Relaxed point defects in BaSnO3 (P63/mmc)

Each is one defect in a periodic cell, named by the atoms that it adds and removes. Nearby atoms may have rearranged, and its site needn't be the most stable one. Unless it was free, the lattice is the bulk crystal's, which may come from another functional.

O in place of one Sn atom (Ba18O55Sn17, charge -1, atomic moments summing to 0.9 μB), loosely relaxed in r2SCAN:
90
Lattice="8.8591 5.1148 0 0 10.2296 0 0 0 14.5832" pbc="T T T"
Sn 5.807 10.276 0.027
Sn 8.834 15.307 0.013
Sn 3.034 5.211 0.053
O 2.922 3.445 1.075
O 1.359 5.815 1.054
Ba 8.793 8.481 1.105
O 1.412 0.868 1.221
O 7.343 5.89 1.229
O 0.084 8.558 1.246
O 7.275 11.226 1.178
O 4.299 6.079 1.314
O 5.985 8.597 1.273
O 4.418 11.02 1.294
Ba 5.906 3.419 1.472
Ba 2.947 8.592 1.477
Sn 2.911 1.742 2.234
Sn 8.849 11.907 2.235
Sn 5.912 6.849 2.276
Ba 8.854 5.122 3.628
O 5.829 5.246 3.641
O 1.402 7.527 3.645
O 2.92 10.37 3.636
O 8.81 10.352 3.616
O 1.624 2.549 3.67
O 4.312 2.497 3.661
Ba 2.921 5.089 3.676
O 7.292 7.548 3.718
O 4.584 7.677 3.72
Ba 5.923 10.217 3.651
O 7.538 12.773 3.682
Sn 0.006 6.783 5.061
Sn 5.898 6.776 5.1
Sn 2.964 11.897 5.071
Ba 0.007 3.378 5.821
Ba 2.967 8.51 5.839
Ba 5.901 13.602 5.837
O 4.323 5.902 6.036
O 1.402 10.995 5.988
O 7.321 11.022 6.034
O 7.34 5.741 6.077
O 1.465 5.819 6.09
O 4.448 10.935 6.092
O 2.966 3.335 6.242
O 0.071 8.436 6.235
O 5.998 8.44 6.279
Sn 2.944 5.102 7.33
Sn 0.021 10.223 7.287
Sn 5.968 10.222 7.337
O 8.81 6.924 8.199
O 5.911 12.015 8.347
O 2.957 6.895 8.357
O 4.491 4.38 8.487
O 1.549 9.527 8.473
O 1.528 4.405 8.648
O 4.558 9.414 8.58
O 7.511 9.636 8.599
O 7.518 14.516 8.586
Ba 5.928 6.819 8.696
Ba 0.048 6.865 8.694
Ba 3.013 11.943 8.71
Sn 2.979 8.55 9.532
Sn 5.958 13.64 9.543
Sn 0.028 3.296 9.595
O 1.461 2.394 10.659
O 7.361 7.713 10.671
O 4.523 2.68 10.893
Ba 3.091 5.155 10.893
O 1.577 7.738 10.879
Ba 0.014 0.073 10.994
O 5.994 4.953 10.983
O 4.29 7.678 10.953
O 3.023 10.058 10.993
Ba 5.927 10.172 11.005
O 7.225 12.727 10.981
O 0.272 4.918 11.268
O 0.347 4.007 12.334
Sn 5.841 3.397 12.38
Sn 2.927 8.467 12.37
Ba 2.732 1.72 12.959
Ba 6.228 7.006 12.968
O 1.522 4.195 13.054
Ba 8.768 11.959 13.228
O 4.341 4.39 13.356
O 2.746 6.725 13.367
O 8.819 6.668 13.432
O 1.42 9.323 13.397
O 7.207 9.552 13.41
O 5.589 11.944 13.432
O 4.374 9.247 13.534
O 7.345 14.323 13.525

O in place of one Sn atom (Ba18O55Sn17, charge -3, atomic moments summing to 0.9 μB), loosely relaxed in r2SCAN:
90
Lattice="8.8591 5.1148 0 0 10.2296 0 0 0 14.5832" pbc="T T T"
Sn 3.049 5.134 0.026
Sn 5.842 10.283 0.004
Sn 8.85 15.282 0.017
Ba 0.014 3.412 0.844
O 1.439 0.937 1.169
O 1.465 5.876 1.229
O 6.049 8.563 1.24
O 7.31 11.247 1.19
O 3.153 3.454 1.279
O 7.37 5.835 1.257
O 4.303 6.081 1.321
O 0.181 8.588 1.319
Ba 2.981 8.527 1.436
O 4.467 10.926 1.357
Ba 5.916 3.417 1.46
Sn 0.014 6.8 2.28
Sn 5.933 6.833 2.263
Sn 2.953 11.932 2.256
Ba 0.002 0.019 3.622
Ba 2.914 5.059 3.635
O 5.803 5.223 3.641
Ba 5.945 10.175 3.635
O 2.882 10.326 3.646
O 1.658 2.525 3.7
O 1.413 7.505 3.734
O 7.296 7.502 3.745
O 4.596 7.677 3.707
O 8.775 10.349 3.667
O 4.368 12.616 3.734
O 7.558 12.794 3.7
Sn 5.88 6.745 5.09
Sn 2.96 11.857 5.088
Sn 8.847 11.881 5.093
Ba 2.951 8.469 5.835
Ba 8.849 8.466 5.834
Ba 5.877 13.569 5.844
O 4.273 5.907 6.024
O 1.366 10.989 5.998
O 7.243 11.065 6.031
O 7.3 5.678 6.075
O 4.399 10.859 6.134
O 2.997 3.303 6.24
O 1.397 5.761 6.151
O 0.074 8.41 6.26
O 5.977 8.413 6.258
Sn 2.931 5.064 7.341
Sn 8.852 15.301 7.297
Sn 5.947 10.186 7.353
O 8.73 6.877 8.179
O 2.909 6.863 8.364
O 7.566 9.558 8.449
O 5.869 11.965 8.411
O 4.511 4.383 8.464
O 1.546 9.511 8.466
O 1.581 4.257 8.62
O 4.554 9.351 8.593
O 7.508 14.453 8.583
Ba 0.02 6.823 8.689
Ba 5.898 6.808 8.716
Ba 2.989 11.928 8.728
Sn 2.948 8.513 9.541
Sn 5.919 3.417 9.568
Sn 8.857 8.334 9.593
O 1.394 2.248 10.637
O 7.273 7.77 10.654
O 4.477 2.722 10.936
O 1.563 7.732 10.908
O 4.263 7.654 10.949
O 0.485 4.767 10.975
O 5.997 4.983 10.985
O 2.993 10.046 10.972
Ba 5.801 10.185 11.044
O 7.168 12.806 10.983
Ba 8.853 15.337 11.017
Ba 3.098 5.123 11.066
O 8.336 10.743 11.09
Sn 5.893 3.404 12.42
Sn 2.942 8.496 12.381
Ba 2.625 1.821 12.944
Ba 6.185 7.031 12.964
Ba 0.071 6.685 13.343
O 8.748 6.616 13.399
O 1.47 9.37 13.422
O 7.27 9.595 13.416
O 1.724 4.246 13.452
O 4.647 4.566 13.477
O 2.868 6.83 13.467
O 4.424 9.28 13.488
O 5.5 11.979 13.486
O 7.478 14.172 13.548

O in place of one Sn atom (Ba18O55Sn17, charge -5, atomic moments summing to 0.9 μB), loosely relaxed in r2SCAN:
90
Lattice="8.8591 5.1148 0 0 10.2296 0 0 0 14.5832" pbc="T T T"
O 1.36 0.941 1.123
O 3.129 3.435 1.105
O 1.426 5.8 1.115
O 5.989 8.531 1.111
O 7.303 11.169 1.137
O 7.321 5.801 1.175
O 0.189 8.607 1.228
O 4.439 10.921 1.231
O 4.255 6.049 1.344
Ba 2.961 8.557 1.393
Ba 5.923 13.617 1.359
Ba 8.808 8.535 1.542
Sn 2.939 1.71 2.151
Sn 0.019 6.827 2.17
Sn 5.899 6.818 2.202
O 1.642 2.585 3.56
Ba 2.92 5.089 3.628
Ba 8.846 5.143 3.605
O 5.798 5.255 3.623
O 1.429 7.49 3.589
O 7.304 7.51 3.602
O 4.61 7.735 3.607
Ba 5.92 10.228 3.619
O 2.811 10.371 3.577
O 8.744 10.38 3.584
O 4.348 12.63 3.578
O 7.553 12.811 3.573
Sn 2.916 1.713 4.994
Sn 5.909 6.839 5.026
Sn 8.845 11.915 5.005
Ba 5.892 3.415 5.821
Ba 2.938 8.527 5.835
O 4.257 6.086 5.937
O 0.148 8.611 5.912
O 4.397 10.899 5.924
O 1.372 0.957 6.045
O 3.132 3.441 6.012
O 1.414 5.843 6.047
O 7.236 11.245 6.028
O 7.294 5.798 6.055
O 6.027 8.56 6.053
Ba 8.835 8.523 6.427
Sn 3.013 5.137 7.233
Sn 5.818 10.288 7.259
Sn 8.824 15.252 7.256
O 4.65 4.553 8.34
O 4.432 9.25 8.349
O 1.534 9.415 8.348
O 7.497 14.11 8.33
O 1.691 4.236 8.386
O 8.718 6.604 8.423
O 2.826 6.84 8.362
O 7.254 9.593 8.41
O 5.479 11.982 8.363
Ba 6.135 7.007 8.832
Ba 2.633 1.792 8.854
Ba 0.005 6.502 8.87
Sn 5.887 3.399 9.46
Sn 2.936 8.514 9.463
Ba 2.906 5.092 10.674
Ba 8.855 5.133 10.841
O 3.03 10.08 10.849
O 4.464 2.814 10.92
O 6.088 4.956 10.887
O 4.221 7.649 10.892
O 1.546 7.8 10.913
Ba 5.937 10.207 10.859
O 7.152 12.7 10.87
O 1.401 2.359 11.03
O 0.088 5.112 11.042
O 7.178 7.783 11.002
Sn 8.78 8.453 11.952
Sn 2.937 8.561 12.309
Sn 5.942 13.649 12.331
O 2.105 4.604 12.956
Ba 2.862 1.793 13.071
O 8.391 6.431 13.102
Ba 0.096 6.631 13.101
Ba 5.874 6.952 13.071
O 7.257 9.563 13.226
O 4.44 9.42 13.333
O 1.528 9.524 13.363
O 5.623 11.983 13.429
O 7.553 14.03 13.481
O 4.802 4.533 13.587
O 2.987 7.047 13.627
O 0.789 3.27 13.776
Sn 3.076 5.178 14.54
Sn 5.886 10.26 14.488
Sn 8.814 15.302 14.478

O in place of one Sn atom (Ba18O55Sn17, charge +1, atomic moments summing to 0.8 μB), loosely relaxed in r2SCAN:
90
Lattice="8.8591 5.1148 0 0 10.2296 0 0 0 14.5832" pbc="T T T"
Sn 3.021 5.116 0.032
Sn 0.041 10.165 0.037
Sn 5.788 10.314 0.054
O 7.439 11.005 1.042
O 7.398 5.983 1.139
O 1.535 6.077 1.136
O 5.985 8.581 1.102
O 1.452 0.884 1.195
O 4.409 6.008 1.221
Ba 0.033 3.406 1.326
O 2.891 3.503 1.296
O 4.471 11.16 1.257
O 8.786 13.708 1.306
Ba 5.905 3.456 1.518
Ba 2.94 8.525 1.51
Sn 0.001 6.797 2.23
Sn 5.94 6.856 2.23
Sn 2.928 1.741 2.276
O 0.012 5.229 3.598
O 5.921 5.262 3.616
O 7.27 7.645 3.636
O 2.961 10.368 3.641
O 1.579 2.473 3.724
O 4.296 2.529 3.692
Ba 2.973 5.123 3.65
O 1.341 7.622 3.658
O 4.573 7.636 3.665
Ba 0.015 10.225 3.653
Ba 5.926 10.218 3.678
O 7.47 12.648 3.669
Sn 0.018 6.789 5.06
Sn 5.929 6.8 5.056
Sn 2.977 11.911 5.096
Ba 0.012 3.388 5.78
Ba 2.968 8.509 5.835
Ba 5.92 13.623 5.843
O 1.583 5.886 5.973
O 7.49 5.878 5.959
O 4.55 10.999 6.01
O 4.478 5.866 6.13
O 0.025 8.468 6.204
O 5.957 8.46 6.238
O 1.526 10.988 6.175
O 7.448 10.965 6.164
O 2.954 3.353 6.259
Sn 2.934 5.134 7.301
Sn 8.834 5.118 7.292
Sn 5.922 10.217 7.325
O 2.924 6.919 8.323
O 7.298 4.357 8.419
O 8.649 6.866 8.368
O 5.859 11.984 8.398
O 1.364 4.537 8.498
O 4.377 9.489 8.475
O 4.306 4.359 8.612
O 1.341 9.458 8.61
Ba 5.817 6.823 8.668
O 7.285 9.45 8.709
Ba 2.963 11.933 8.66
Ba 8.812 12.026 8.664
Sn 0.05 3.389 9.49
Sn 5.88 3.451 9.533
Sn 2.91 8.534 9.53
O 1.448 2.567 10.609
O 4.334 7.763 10.873
Ba 5.751 10.306 10.916
O 7.271 12.844 10.874
Ba 0.018 0.028 10.957
O 4.55 2.645 10.972
O 5.942 4.997 10.999
Ba 2.927 5.067 10.974
O 1.606 7.662 10.959
O 2.899 10.069 11.004
O 7.472 7.922 11.133
O 8.631 9.988 11.19
O 8.339 8.8 12.08
Sn 2.999 8.484 12.37
Sn 5.954 13.599 12.37
Ba 2.698 1.855 12.948
O 7.563 9.206 13.134
Ba 0.078 6.756 13.214
Ba 5.982 6.764 13.21
O 0.014 1.463 13.318
O 3.137 6.702 13.312
O 6.043 11.782 13.297
O 1.64 4.339 13.388
O 4.568 9.348 13.364
O 7.512 14.402 13.38
O 4.552 4.166 13.574
O 1.557 9.202 13.579

Ba in place of one O atom (Ba19O53Sn18, charge +2), loosely relaxed in r2SCAN:
90
Lattice="8.8591 5.1148 0 0 10.2296 0 0 0 14.5832" pbc="T T T"
Sn 0.009 10.231 0.019
Sn 5.91 10.235 0.007
Ba 2.968 8.36 0.803
O 2.825 3.388 1.048
O 1.544 6.024 1.136
O 5.78 8.502 1.119
O 8.723 13.603 1.097
O 4.394 5.887 1.176
O 7.412 5.991 1.188
O 7.416 10.941 1.209
O 4.521 11.001 1.338
Ba 5.898 3.416 1.414
Ba 8.844 8.523 1.416
O 1.472 10.797 1.392
Sn 0.004 6.829 2.197
Sn 5.877 6.828 2.205
Sn 2.95 1.859 2.273
Ba 2.927 5.203 3.627
Ba 8.574 5.165 3.619
O 0.047 5.297 3.632
O 5.923 5.292 3.63
O 1.309 7.651 3.641
O 7.194 7.677 3.65
Ba 6.188 10.283 3.613
O 1.495 2.731 3.747
O 4.51 7.554 3.653
Ba 2.953 9.363 3.687
O 7.495 12.721 3.65
O 4.32 2.849 3.756
Sn 2.937 1.915 5.064
Sn 0 6.818 5.081
Sn 5.877 6.812 5.08
O 1.522 10.762 5.818
O 4.438 10.886 5.826
Ba 5.926 3.421 5.886
Ba 8.814 8.535 5.888
O 7.435 5.942 6.049
O 7.367 10.946 6.039
O 4.388 5.858 6.101
O 1.536 5.968 6.122
O 5.8 8.447 6.234
O 8.782 13.571 6.228
O 2.832 3.301 6.428
Ba 2.959 8.326 6.503
Sn 0.026 10.239 7.246
Sn 5.876 10.238 7.251
Sn 2.942 5.088 7.359
O 0.139 1.768 8.31
O 5.898 11.997 8.318
O 4.393 4.311 8.54
O 7.419 4.407 8.519
O 3.028 6.817 8.529
O 1.456 9.384 8.47
O 7.291 9.4 8.506
O 4.383 9.51 8.478
O 1.453 4.448 8.578
Ba 2.96 1.765 8.835
Ba 5.942 6.816 8.798
Ba 8.817 11.935 8.794
Sn 5.925 3.433 9.51
Sn 8.846 8.541 9.51
Sn 2.955 8.573 9.585
O 1.37 2.655 10.922
O 5.883 4.982 10.944
Ba 2.955 5.119 10.938
Ba 8.85 5.126 10.934
O 1.604 7.723 10.928
O 7.541 7.657 10.92
O 4.363 7.817 10.924
O 2.901 10.146 10.944
O 8.773 10.086 10.948
Ba 5.929 10.249 10.936
O 4.591 12.813 10.929
O 7.286 12.867 10.909
Sn 0 3.408 12.347
Sn 2.961 8.554 12.283
Sn 5.928 13.649 12.343
Ba 2.969 1.744 13.084
Ba 5.949 6.807 13.078
Ba 8.827 11.922 13.081
O 1.472 4.389 13.328
O 7.42 4.385 13.336
O 3.053 6.799 13.337
O 4.399 4.229 13.393
O 1.454 9.331 13.403
O 7.305 9.333 13.38
O 4.398 9.478 13.384
O 0.152 1.732 13.497
O 5.969 11.953 13.462
Sn 2.95 5.09 14.527

Ba in place of one O atom (Ba19O53Sn18, charge +4), loosely relaxed in r2SCAN:
90
Lattice="8.8591 5.1148 0 0 10.2296 0 0 0 14.5832" pbc="T T T"
Sn 0.015 0.008 0.018
Sn 5.902 10.244 0.005
Ba 2.989 8.345 0.817
O 1.513 6.079 1.087
O 5.802 8.529 1.12
O 8.723 13.653 1.138
O 2.743 3.573 1.214
O 4.394 5.91 1.179
O 7.442 6 1.221
O 7.363 10.98 1.248
Ba 5.954 3.442 1.345
Ba 8.768 8.564 1.351
O 1.573 10.762 1.389
O 4.417 10.959 1.36
Sn 2.927 1.88 2.075
Sn 0.019 6.844 2.201
Sn 5.866 6.843 2.205
O 1.605 2.105 3.645
Ba 8.524 5.136 3.644
Ba 2.945 5.245 3.646
O 0.123 5.285 3.642
O 5.837 5.287 3.642
O 4.485 7.633 3.648
O 1.36 7.685 3.648
O 7.187 7.657 3.647
Ba 2.925 9.492 3.639
Ba 6.198 10.29 3.641
O 4.221 12.51 3.646
O 7.523 12.702 3.646
Sn 0.018 6.84 5.089
Sn 5.866 6.839 5.086
Sn 2.926 1.873 5.214
Ba 5.954 3.439 5.943
Ba 8.768 8.56 5.936
O 1.57 10.754 5.894
O 4.412 10.937 5.917
O 7.36 10.971 6.035
O 2.745 3.555 6.096
O 4.391 5.899 6.105
O 7.44 5.988 6.063
O 1.513 6.066 6.195
O 5.805 8.513 6.188
O 8.724 13.64 6.166
Ba 2.986 8.34 6.473
Sn 0.014 10.237 7.271
Sn 5.899 10.242 7.283
Sn 2.945 5.127 7.358
O 0.169 1.757 8.32
O 4.393 4.191 8.424
O 5.948 11.977 8.354
O 1.488 4.386 8.547
O 7.396 4.404 8.512
O 3.078 6.809 8.542
O 1.444 9.341 8.462
O 7.335 9.362 8.467
O 4.403 9.507 8.489
Ba 5.943 6.826 8.806
Ba 8.837 11.933 8.801
Ba 2.964 1.739 8.884
Sn 0.007 3.416 9.521
Sn 5.916 3.429 9.519
Sn 2.961 8.568 9.577
O 1.378 2.648 10.935
O 5.838 4.985 10.939
Ba 2.95 5.132 10.935
Ba 8.844 5.111 10.936
O 1.616 7.726 10.936
O 7.55 7.658 10.936
O 4.367 7.844 10.935
O 2.888 10.147 10.938
O 8.787 10.085 10.939
Ba 5.942 10.245 10.936
O 4.585 12.81 10.936
O 7.278 12.885 10.934
Sn 2.962 8.566 12.295
Sn 0.008 3.414 12.352
Sn 5.916 3.428 12.352
Ba 2.966 1.736 12.987
Ba 5.944 6.824 13.066
Ba 8.837 11.932 13.071
O 1.489 4.38 13.332
O 3.08 6.806 13.328
O 7.396 4.398 13.365
O 1.444 9.335 13.413
O 7.336 9.351 13.413
O 4.406 9.501 13.385
O 0.172 1.752 13.545
O 4.394 4.18 13.459
O 5.955 11.969 13.506
Sn 2.946 5.129 14.516

Ba in place of one O atom (Ba19O53Sn18, charge +3, atomic moments summing to 0.8 μB), loosely relaxed in r2SCAN:
90
Lattice="8.8591 5.1148 0 0 10.2296 0 0 0 14.5832" pbc="T T T"
Sn 0.016 10.237 0.016
Sn 5.905 10.245 0.002
Ba 2.98 8.354 0.801
O 1.518 6.095 1.072
O 2.759 3.585 1.216
O 4.398 5.937 1.158
O 7.421 6.028 1.189
O 5.79 8.567 1.184
O 7.395 10.998 1.214
O 8.724 13.674 1.176
O 4.477 11.033 1.323
Ba 5.941 3.435 1.355
Ba 8.791 8.555 1.357
O 1.535 10.803 1.37
Sn 2.937 1.893 2.136
Sn 0.026 6.846 2.202
Sn 5.864 6.847 2.21
Ba 2.947 5.211 3.639
Ba 8.549 5.161 3.617
O 0.106 5.275 3.628
O 5.858 5.279 3.629
Ba 2.937 9.455 3.648
Ba 6.196 10.3 3.611
O 1.561 2.274 3.708
O 4.247 2.473 3.714
O 4.478 7.601 3.676
O 1.362 7.663 3.658
O 7.185 7.66 3.66
O 7.521 12.704 3.662
Sn 0.019 6.823 5.086
Sn 5.865 6.818 5.086
Sn 2.932 1.875 5.199
Ba 8.782 8.544 5.904
O 1.565 10.73 5.873
O 4.415 10.872 5.861
Ba 5.952 13.657 5.912
O 7.44 5.946 6.046
O 7.361 10.952 6.032
O 4.392 5.858 6.102
O 1.528 5.998 6.148
O 5.828 8.462 6.233
O 8.75 13.594 6.207
O 2.769 3.431 6.308
Ba 2.974 8.326 6.459
Sn 0.02 10.231 7.262
Sn 5.886 10.234 7.266
Sn 2.942 5.13 7.374
O 0.149 1.773 8.298
O 5.903 11.998 8.313
O 4.388 4.266 8.498
O 7.396 4.406 8.509
O 3.05 6.829 8.533
O 1.447 9.372 8.476
O 7.319 9.395 8.488
O 4.39 9.516 8.483
O 1.468 4.437 8.579
Ba 5.938 6.825 8.792
Ba 8.829 11.942 8.788
Ba 2.958 1.756 8.864
Sn 5.916 3.433 9.513
Sn 8.855 8.54 9.512
Sn 2.957 8.579 9.576
O 1.373 2.648 10.917
Ba 2.952 5.129 10.937
Ba 8.839 5.115 10.94
O 1.606 7.729 10.92
O 7.543 7.662 10.92
O 4.367 7.831 10.916
O 2.899 10.155 10.94
Ba 5.939 10.242 10.939
O 4.58 12.815 10.926
O 7.279 12.875 10.907
O 5.86 4.986 10.951
O 8.781 10.088 10.954
Sn 0.006 3.406 12.345
Sn 5.92 3.418 12.344
Sn 2.963 8.555 12.278
Ba 2.965 1.73 13.021
Ba 5.944 6.812 13.084
Ba 8.838 11.926 13.087
O 1.49 4.35 13.341
O 3.07 6.792 13.301
O 7.4 4.361 13.374
O 1.449 9.318 13.401
O 7.336 9.314 13.428
O 4.409 9.465 13.38
O 5.97 11.939 13.441
O 0.156 1.723 13.488
O 4.401 4.173 13.457
Sn 2.949 5.131 14.513

Ba in place of one O atom (Ba19O53Sn18, charge +1, atomic moments summing to 0.9 μB), loosely relaxed in r2SCAN:
90
Lattice="8.8591 5.1148 0 0 10.2296 0 0 0 14.5832" pbc="T T T"
Sn 0 10.227 0.015
Ba 2.975 8.375 0.808
O 2.803 3.394 1.022
O 1.554 6.051 1.138
O 5.773 8.493 1.105
O 8.678 13.588 1.079
O 4.396 5.878 1.185
O 7.404 5.999 1.184
O 7.445 10.909 1.201
O 4.557 11.028 1.298
Ba 5.883 3.415 1.431
Ba 8.853 8.512 1.439
O 1.452 10.777 1.365
Sn 0.002 6.832 2.196
Sn 5.871 6.832 2.205
Sn 2.951 1.871 2.266
Ba 2.922 5.198 3.63
Ba 8.575 5.175 3.622
O 0.052 5.3 3.626
O 5.93 5.3 3.623
O 1.289 7.68 3.64
Ba 6.18 10.293 3.616
O 7.48 12.715 3.649
O 1.456 2.75 3.722
O 4.337 2.903 3.737
O 4.504 7.568 3.658
O 7.184 7.692 3.65
Ba 2.944 9.386 3.682
Sn 2.941 1.916 5.04
Sn 0.001 6.811 5.081
Sn 5.87 6.807 5.082
Ba 8.827 8.51 5.869
O 1.485 10.754 5.869
O 4.491 10.904 5.877
Ba 5.91 13.637 5.872
O 7.414 5.926 6.049
O 7.406 10.899 6.048
O 4.39 5.835 6.09
O 1.552 5.977 6.108
O 5.803 8.414 6.267
O 8.743 13.537 6.254
O 2.816 3.3 6.422
Ba 2.962 8.338 6.495
Sn 2.943 5.09 7.35
Sn 0.015 10.227 7.253
Sn 5.889 10.229 7.26
O 0.132 1.77 8.327
O 5.933 11.999 8.336
O 4.382 4.289 8.539
O 7.41 4.425 8.536
O 3.047 6.811 8.527
O 1.447 9.358 8.494
O 7.284 9.394 8.531
O 4.38 9.514 8.497
O 1.447 4.457 8.574
Ba 2.961 1.745 8.808
Ba 5.94 6.82 8.782
Ba 8.825 11.938 8.777
Sn 5.924 3.434 9.513
Sn 8.851 8.541 9.514
Sn 2.958 8.561 9.586
O 1.385 2.664 10.925
O 5.865 4.987 10.944
Ba 2.956 5.118 10.936
Ba 8.856 5.129 10.933
O 7.549 7.649 10.928
O 1.616 7.701 10.935
O 4.372 7.818 10.929
O 2.89 10.14 10.948
O 8.77 10.088 10.949
Ba 5.928 10.252 10.934
O 4.594 12.803 10.932
O 7.297 12.883 10.913
Sn 0.007 3.411 12.349
Sn 5.928 3.426 12.343
Sn 2.963 8.549 12.29
Ba 2.973 1.736 13.1
Ba 5.945 6.815 13.093
Ba 8.837 11.931 13.095
O 1.467 4.414 13.321
O 7.415 4.412 13.32
O 3.078 6.799 13.339
O 4.394 4.22 13.394
O 1.446 9.313 13.394
O 7.299 9.326 13.366
O 4.397 9.492 13.371
O 6.003 11.96 13.448
O 0.162 1.738 13.493
Sn 2.949 5.103 14.53
Sn 5.923 10.236 14.581

Ba in place of one Sn atom (Ba19O54Sn17, charge -2), loosely relaxed in r2SCAN:
90
Lattice="8.8591 5.1148 0 0 10.2296 0 0 0 14.5832" pbc="T T T"
Sn 3.125 5.145 0.016
Sn 5.795 10.361 0.016
Sn 8.801 15.18 0.018
O 1.373 1.08 1.027
O 1.325 5.775 1.02
O 6.147 8.487 1.013
O 3.114 3.497 1.304
O 7.377 5.778 1.305
O 7.21 11.178 1.321
O 4.206 6.139 1.404
Ba 2.948 8.519 1.426
O 0.256 8.625 1.401
O 4.376 10.796 1.388
Ba 5.906 3.411 1.489
Ba 0 3.412 1.737
Sn 2.922 1.7 2.206
Sn 0.012 6.795 2.208
Sn 5.917 6.845 2.205
O 1.447 7.441 3.644
O 4.643 7.76 3.647
O 2.766 10.37 3.647
O 1.624 2.574 3.662
Ba 2.977 5.1 3.678
O 5.796 5.282 3.669
O 7.322 7.538 3.656
Ba 5.904 10.254 3.676
O 8.77 10.35 3.66
O 4.34 12.606 3.664
O 7.582 12.799 3.675
Ba 8.837 15.33 3.675
Sn 0.014 6.813 5.059
Sn 5.907 6.833 5.056
Sn 2.943 11.927 5.057
Ba 2.956 8.524 5.827
Ba 5.909 13.639 5.866
Ba 0.002 3.41 5.975
O 1.389 0.967 6.115
O 3.136 3.436 6.087
O 1.431 5.828 6.102
O 7.328 5.799 6.076
O 4.324 6.073 6.088
O 6.054 8.543 6.114
O 0.154 8.564 6.088
O 4.399 10.933 6.077
O 7.272 11.219 6.089
Sn 2.96 5.103 7.288
Sn 8.846 5.116 7.288
Sn 5.913 10.242 7.29
O 1.56 4.114 8.372
O 2.807 6.808 8.419
O 8.683 6.823 8.374
O 4.508 9.267 8.419
O 1.524 9.507 8.43
O 7.464 9.526 8.38
O 4.486 4.393 8.493
O 5.759 11.928 8.484
O 7.458 14.377 8.483
Ba 2.925 1.716 8.722
Ba 5.928 6.838 8.722
Ba 8.857 11.907 8.723
Sn 2.951 8.527 9.481
Sn 5.905 3.41 9.6
Sn 8.858 8.525 9.596
O 1.378 2.407 10.712
O 0.182 5.104 10.712
O 7.3 7.835 10.717
Ba 2.942 5.095 10.867
Ba 8.846 5.135 10.862
O 4.249 7.666 10.879
O 1.561 7.833 10.889
O 3.048 10.078 10.886
Ba 5.928 10.236 10.871
O 4.5 2.748 11.014
O 6.039 4.958 11.012
O 7.185 12.752 11.008
Sn 2.957 8.527 12.328
Sn 5.909 13.637 12.498
Ba -0.001 3.407 12.782
Ba 0.155 6.784 12.949
Ba 5.864 6.955 12.948
Ba 2.849 11.834 12.956
O 2.227 4.167 13.176
O 8.399 6.212 13.175
O 7.11 10.096 13.189
O 2.985 6.844 13.42
O 1.502 9.351 13.437
O 4.427 9.384 13.391
O 4.916 4.686 13.711
O 5.292 12.136 13.703
O 7.52 13.854 13.701

Ba in place of one Sn atom (Ba19O54Sn17, charge -1, atomic moments summing to 0.9 μB), loosely relaxed in r2SCAN:
90
Lattice="8.8591 5.1148 0 0 10.2296 0 0 0 14.5832" pbc="T T T"
Sn 3.095 5.133 0.023
Sn 5.801 10.316 0.043
Sn 8.824 15.206 0.029
O 1.335 5.779 1.026
O 6.161 8.48 1.004
O 1.386 1.045 1.063
O 3.111 3.469 1.278
O 7.368 5.789 1.273
O 7.229 11.16 1.286
O 4.236 6.123 1.365
O 0.223 8.597 1.364
O 4.374 10.817 1.366
Ba 2.939 8.512 1.451
Ba 5.913 13.639 1.483
Ba 0.014 3.398 1.728
Sn 2.927 1.696 2.227
Sn 0.009 6.781 2.214
Sn 5.923 6.841 2.211
O 1.437 7.453 3.643
O 4.635 7.745 3.635
O 1.618 2.568 3.669
Ba 2.984 5.099 3.673
O 5.813 5.276 3.664
O 7.322 7.546 3.656
Ba 5.904 10.255 3.679
O 8.78 10.34 3.663
O 2.787 10.365 3.658
O 4.34 12.617 3.667
O 7.57 12.783 3.663
Ba 8.838 15.321 3.671
Sn 2.944 1.699 5.065
Sn 0.008 6.814 5.059
Sn 5.904 6.831 5.055
Ba 2.951 8.524 5.835
Ba 0.003 3.409 5.945
Ba 5.907 3.414 5.863
O 1.393 0.953 6.121
O 3.112 3.436 6.098
O 1.432 5.845 6.115
O 7.336 5.831 6.095
O 4.326 6.059 6.083
O 6.03 8.548 6.113
O 0.129 8.565 6.09
O 4.396 10.949 6.094
O 7.277 11.199 6.089
Sn 2.956 5.106 7.293
Sn 8.847 5.119 7.295
Sn 5.906 10.243 7.287
O 1.557 4.115 8.389
O 2.828 6.806 8.434
O 8.719 6.818 8.41
O 4.499 9.292 8.438
O 1.515 9.492 8.441
O 7.445 9.523 8.399
O 4.478 4.386 8.491
O 5.762 11.932 8.477
O 7.453 14.394 8.483
Ba 2.926 1.718 8.709
Ba 0.001 6.813 8.711
Ba 5.919 6.832 8.718
Sn 2.948 8.528 9.493
Sn 5.904 3.415 9.581
Sn 8.846 8.539 9.566
O 0.184 5.101 10.718
O 7.32 7.835 10.731
O 1.361 2.459 10.776
Ba 5.875 10.25 10.84
Ba 2.949 5.106 10.865
Ba 8.846 5.116 10.868
O 4.27 7.687 10.892
O 1.568 7.822 10.907
O 3.022 10.096 10.904
O 4.499 2.735 11
O 6.032 4.961 11.006
O 7.194 12.751 10.99
Sn 2.972 8.525 12.335
Sn 5.911 13.624 12.46
Ba 8.809 8.591 12.754
Ba 0.157 6.832 12.977
Ba 5.864 6.904 12.975
Ba 2.86 11.835 13.016
O 2.176 4.148 13.192
O 8.492 6.286 13.204
O 7.095 10.13 13.154
O 2.98 6.82 13.405
O 1.514 9.348 13.448
O 4.448 9.351 13.41
O 5.373 12.076 13.647
O 7.52 13.948 13.634
O 4.855 4.621 13.668
